Relaxed crystal structures

Na2HgGa (F-43m), relaxed in r2SCAN:
{"group": "F-43m", "cell": {"a": 7.013}, "sites": [["Ga", "4a", 0, 0, 0], ["Hg", "4c", 0.25, 0.25, 0.25], ["Na", "4b", 0.5, 0.5, 0.5], ["Na", "4d", 0.75, 0.75, 0.75]]}

Na2AgHg (F-43m), relaxed in r2SCAN:
{"group": "F-43m", "cell": {"a": 7.063}, "sites": [["Ag", "4a", 0, 0, 0], ["Hg", "4c", 0.25, 0.25, 0.25], ["Na", "4b", 0.5, 0.5, 0.5], ["Na", "4d", 0.75, 0.75, 0.75]]}

Na2HgCd (F-43m), relaxed in r2SCAN:
{"group": "F-43m", "cell": {"a": 7.215}, "sites": [["Cd", "4a", 0, 0, 0], ["Hg", "4c", 0.25, 0.25, 0.25], ["Na", "4b", 0.5, 0.5, 0.5], ["Na", "4d", 0.75, 0.75, 0.75]]}

Na4AgHg2Cd (P-4m2), relaxed in r2SCAN:
{"group": "P-4m2", "cell": {"a": 5.02, "c": 7.22}, "sites": [["Cd", "1a", 0, 0, 0], ["Ag", "1c", 0.5, 0.5, 0.5], ["Hg", "2g", 0, 0.5, 0.2561], ["Na", "1b", 0.5, 0.5, 0], ["Na", "1d", 0, 0, 0.5], ["Na", "2g", 0, 0.5, 0.7363]]}

Na4HgZnIn2 (P-4m2), no spin, relaxed in r2SCAN:
{"group": "P-4m2", "cell": {"a": 5.057, "c": 7.166}, "sites": [["Hg", "1a", 0, 0, 0], ["Zn", "1c", 0.5, 0.5, 0.5], ["In", "2g", 0, 0.5, 0.2601], ["Na", "1b", 0.5, 0.5, 0], ["Na", "1d", 0, 0, 0.5], ["Na", "2g", 0, 0.5, 0.7484]]}

Na4HgIn2Ga (P-4m2), relaxed in r2SCAN:
{"group": "P-4m2", "cell": {"a": 4.989, "c": 7.382}, "sites": [["Hg", "1a", 0, 0, 0], ["Ga", "1c", 0.5, 0.5, 0.5], ["In", "2g", 0, 0.5, 0.2589], ["Na", "1b", 0.5, 0.5, 0], ["Na", "1d", 0, 0, 0.5], ["Na", "2g", 0, 0.5, 0.7495]]}

Na2LiHg (F-43m), relaxed in r2SCAN:
{"group": "F-43m", "cell": {"a": 7.263}, "sites": [["Li", "4a", 0, 0, 0], ["Hg", "4c", 0.25, 0.25, 0.25], ["Na", "4b", 0.5, 0.5, 0.5], ["Na", "4d", 0.75, 0.75, 0.75]]}

Na4HgCd2Ga (P-4m2), no spin, relaxed in r2SCAN:
{"group": "P-4m2", "cell": {"a": 5.047, "c": 7.116}, "sites": [["Hg", "1a", 0, 0, 0], ["Ga", "1c", 0.5, 0.5, 0.5], ["Cd", "2g", 0, 0.5, 0.2658], ["Na", "1b", 0.5, 0.5, 0], ["Na", "1d", 0, 0, 0.5], ["Na", "2g", 0, 0.5, 0.7488]]}

Na4HgCd2Zn (P-4m2), no spin, relaxed in r2SCAN:
{"group": "P-4m2", "cell": {"a": 5.034, "c": 7.175}, "sites": [["Hg", "1a", 0, 0, 0], ["Zn", "1c", 0.5, 0.5, 0.5], ["Cd", "2g", 0, 0.5, 0.2635], ["Na", "1b", 0.5, 0.5, 0], ["Na", "1d", 0, 0, 0.5], ["Na", "2g", 0, 0.5, 0.7473]]}

Na4HgCd2Al (P-4m2), no spin, relaxed in r2SCAN:
{"group": "P-4m2", "cell": {"a": 5.077, "c": 7.112}, "sites": [["Hg", "1a", 0, 0, 0], ["Al", "1c", 0.5, 0.5, 0.5], ["Cd", "2g", 0, 0.5, 0.2706], ["Na", "1b", 0.5, 0.5, 0], ["Na", "1d", 0, 0, 0.5], ["Na", "2g", 0, 0.5, 0.7566]]}

Na4HgCd2Zn (P-4m2), relaxed in r2SCAN:
{"group": "P-4m2", "cell": {"a": 5.034, "c": 7.174}, "sites": [["Hg", "1a", 0, 0, 0], ["Zn", "1c", 0.5, 0.5, 0.5], ["Cd", "2g", 0, 0.5, 0.2635], ["Na", "1b", 0.5, 0.5, 0], ["Na", "1d", 0, 0, 0.5], ["Na", "2g", 0, 0.5, 0.7473]]}
